Relaxed structures from a DFT study of these cases:
- HfCl4 adsorbed on a full inhibitor layer of (dimethylamino)trimethylsilane (bound by SiMe3(NMe2) + H* → SiC3H9* + C2H7N; 2.7 per nm²) on amorphous WO3 with 4.1 OH per nm² (a model of tungsten's native oxide)
- the reaction O-H* + HfCl4 → O-HfCl3* + HCl at a full inhibitor layer of (dimethylamino)trimethylsilane (bound by SiMe3(NMe2) + H* → SiC3H9* + C2H7N; 2.7 per nm²) on amorphous WO3 with 4.1 OH per nm² (a model of tungsten's native oxide)
- the reaction O-[C3H9Si]* + HfCl4 → O-HfCl3* + [C3H9Si]Cl at a full inhibitor layer of (dimethylamino)trimethylsilane (bound by SiMe3(NMe2) + H* → SiC3H9* + C2H7N; 2.7 per nm²) on amorphous WO3 with 4.1 OH per nm² (a model of tungsten's native oxide)
- HfCl4 adsorbed on a full inhibitor layer of (dimethylamino)trimethylsilane (bound by SiMe3(NMe2) + H* → SiC3H9* + C2H7N; 2.7 per nm²), less one molecule per cell, on amorphous WO3 with 4.1 OH per nm² (a model of tungsten's native oxide)
- the reaction O-H* + HfCl4 → O-HfCl3* + HCl at a full inhibitor layer of (dimethylamino)trimethylsilane (bound by SiMe3(NMe2) + H* → SiC3H9* + C2H7N; 2.7 per nm²), less one molecule per cell, on amorphous WO3 with 4.1 OH per nm² (a model of tungsten's native oxide)
- the reaction O-[C3H9Si]* + HfCl4 → O-HfCl3* + [C3H9Si]Cl at a full inhibitor layer of (dimethylamino)trimethylsilane (bound by SiMe3(NMe2) + H* → SiC3H9* + C2H7N; 2.7 per nm²), less one molecule per cell, on amorphous WO3 with 4.1 OH per nm² (a model of tungsten's native oxide)

They can include metastable forms and reference structures, such as a clean host or a free molecule. Learned potentials proposed many of the starting structures, and made any amorphous part.

A slab (C6Cl3H21HfO75Si2W24), relaxed in r2SCAN+rVV10 with the first 41 atoms held:
132
Lattice="13 0 0 -6.5 11.2583 0 0 0 30" pbc="T T F"
O 9.265 6.312 6
O 4.03 7.802 6.834
O 5.083 1.396 6.901
O 6.802 7.093 6.995
W 8.525 6.497 7.505
O 9.619 2.319 7.848
W 5.19 7.299 7.954
O -4.59 11.031 8.09
O 8.461 4.839 8.161
O -3.351 7.589 8.39
W 5.209 1.922 8.495
O -0.436 8.037 8.541
O 4.078 3.421 8.591
O 6.772 2.964 8.651
O 0 2.267 8.779
O 4.562 5.848 8.786
O 1.914 5.646 9.039
W 8.707 3.062 9.056
O 5.324 8.605 9.173
O 6.236 0.538 9.312
O -2.498 9.727 9.434
O 3.776 1.086 9.534
O 7.17 6.813 9.628
W -1.751 8.041 9.59
W 3.143 4.679 9.686
W -3.952 10.958 9.659
O -5.116 9.355 10.006
O -2.032 6.262 10.066
O 8.383 1.628 10.191
O 9.856 3.882 10.182
O 2.038 3.284 10.321
W 0.402 2.379 10.408
O 1.269 0.734 10.642
W 6.707 8.163 10.662
O -0.513 4.042 10.75
W 7.045 0.512 11.014
O 11.819 1.503 11.228
O 2.555 7.682 11.188
O 1.342 10.29 11.179
O 3.686 5.254 11.291
O -0.996 8.367 11.286
O 5.672 9.846 11.293
W -1.938 4.932 11.458
O 5.282 7.3 11.643
O 5.365 0.165 11.733
O -3.508 10.383 11.766
O 9.249 5.755 12.015
O 7.773 7.891 12.19
W 5.106 11.232 12.212
W 3.581 7.048 12.37
O 7.24 1.642 12.514
O -1.009 6.099 12.473
O 3.224 1.688 12.592
O 3.451 10.966 12.682
O 0.653 2.813 12.82
O 10.586 3.739 12.768
W 3.872 0.153 12.922
W -0.738 8.147 13.179
O 0.991 8.772 13.254
W 8.745 6.794 13.375
O 2.336 6.033 13.468
O -2.68 7.635 13.491
O 3.584 8.455 13.564
O -1.396 9.678 13.672
O 6.098 11.136 13.681
O 7.201 5.909 13.991
O 4.609 5.866 14.08
O 5.275 0.933 14.203
O 6.085 3.509 14.242
W 6.772 1.907 14.346
O 7.911 0.016 14.446
W 2.309 9.749 14.385
O 8.612 2.787 14.458
W 0.72 3.203 14.51
O -3.746 10.914 14.489
O 10.94 1.689 14.589
O 9.598 5.38 14.615
O 2.605 3.481 14.702
W 10.142 3.665 14.721
O -0.923 3.989 14.756
O 8.206 8.195 14.843
O -0.381 7.255 14.855
W 3.051 5.292 15.074
H 0.403 5.732 15.331
O 3.927 10.43 15.349
O 0.45 1.693 15.4
W 6.071 5.461 15.421
H 0.214 7.793 15.42
O 1.065 5.012 15.476
W 11.737 0.42 15.574
W -4.666 9.805 15.597
O 1.7 8.941 15.76
O 4.465 4.602 16.099
O 6.683 10.433 16.107
H 3.771 1.232 16.215
O 6.837 1.816 16.24
O 2.851 6.622 16.298
O 6.043 6.929 16.276
O 10.221 3.44 16.54
H 7.245 3.522 16.555
O 7.187 4.504 16.551
H -0.574 10.166 16.667
O -3.742 9.622 17.007
O 11.401 1.096 17.164
C 4.095 1.556 17.205
H 3.878 2.62 17.299
Si 5.894 1.211 17.522
C -0.285 10.647 17.606
H 0.39 7.899 17.821
H 4.624 8.562 17.775
H 3.108 9.48 17.773
H 0.768 10.428 17.79
H 3.501 1.016 17.948
Si 2.715 7.03 17.958
H 0.413 6.147 18.112
C 3.624 8.626 18.21
Hf 11.101 2.949 18.269
Cl 0.438 3.156 18.345
C 0.903 7.094 18.347
H -0.879 10.194 18.404
H 3.094 4.681 18.683
H 4.612 5.597 18.673
H 6.269 3.211 18.915
C 3.544 5.653 18.892
C 6.446 2.138 19.029
Cl -2.434 5.046 19.173
H 7.503 1.989 19.255
H 3.736 8.811 19.282
H 0.764 7.264 19.418
Cl 10.108 1.603 19.903
H 5.873 1.805 19.898
H 3.432 5.842 19.964
